Relaxed surfaces of Ta2B2Al (Pmmn)

Miller indices refer to the conventional cell with roughly a = 3.3 Å, b = 3.1 Å, c = 11.5 Å. A slab's termination, or an adsorbate's site, needn't be the most stable one. Unless it was free, the lattice is the bulk crystal's, which may come from another functional.

A (001) slab with H added as an adsorbate (Al8B16HTa16), relaxed in RPBE with the first 20 atoms held:
41
Lattice="0 6.6155 0 -6.3309 -3.3078 0 0 0 25.1773" pbc="T T F"
Al -5.54 -0.827 6.278
Al -2.374 -0.827 6.278
Al -5.54 2.481 6.278
Al -2.374 2.481 6.278
Ta -3.957 0.827 7.865
Ta -0.791 0.827 7.865
Ta -3.957 4.135 7.865
Ta -0.791 4.135 7.865
B -5.54 -0.827 8.657
B -2.374 -0.827 8.657
B -5.54 2.481 8.657
B -2.374 2.481 8.657
B -3.957 -0.827 9.662
B -3.957 2.481 9.662
B -0.791 2.481 9.662
B -0.791 5.789 9.662
Ta -5.54 -2.481 10.423
Ta -5.54 0.827 10.423
Ta -2.374 0.827 10.423
Ta -2.374 4.135 10.423
Ta -3.957 -0.824 12.252
Ta -3.957 2.478 12.252
Ta -0.791 2.481 12.254
Ta -0.791 5.789 12.254
B -5.54 -2.481 13.011
B -5.54 0.827 13.014
B -2.374 0.827 13.014
B -2.373 4.135 13.011
B -3.957 0.827 14.016
B -0.798 0.827 14.015
B -3.957 4.135 13.998
B -0.784 4.135 14.015
Ta -5.531 -0.842 14.82
Ta -2.383 -0.842 14.82
Ta -5.531 2.496 14.82
Ta -2.383 2.496 14.82
Al -3.957 0.827 16.391
Al -0.776 0.827 16.382
Al -0.806 4.135 16.382
Al -3.957 4.135 16.672
H -3.957 4.135 18.282
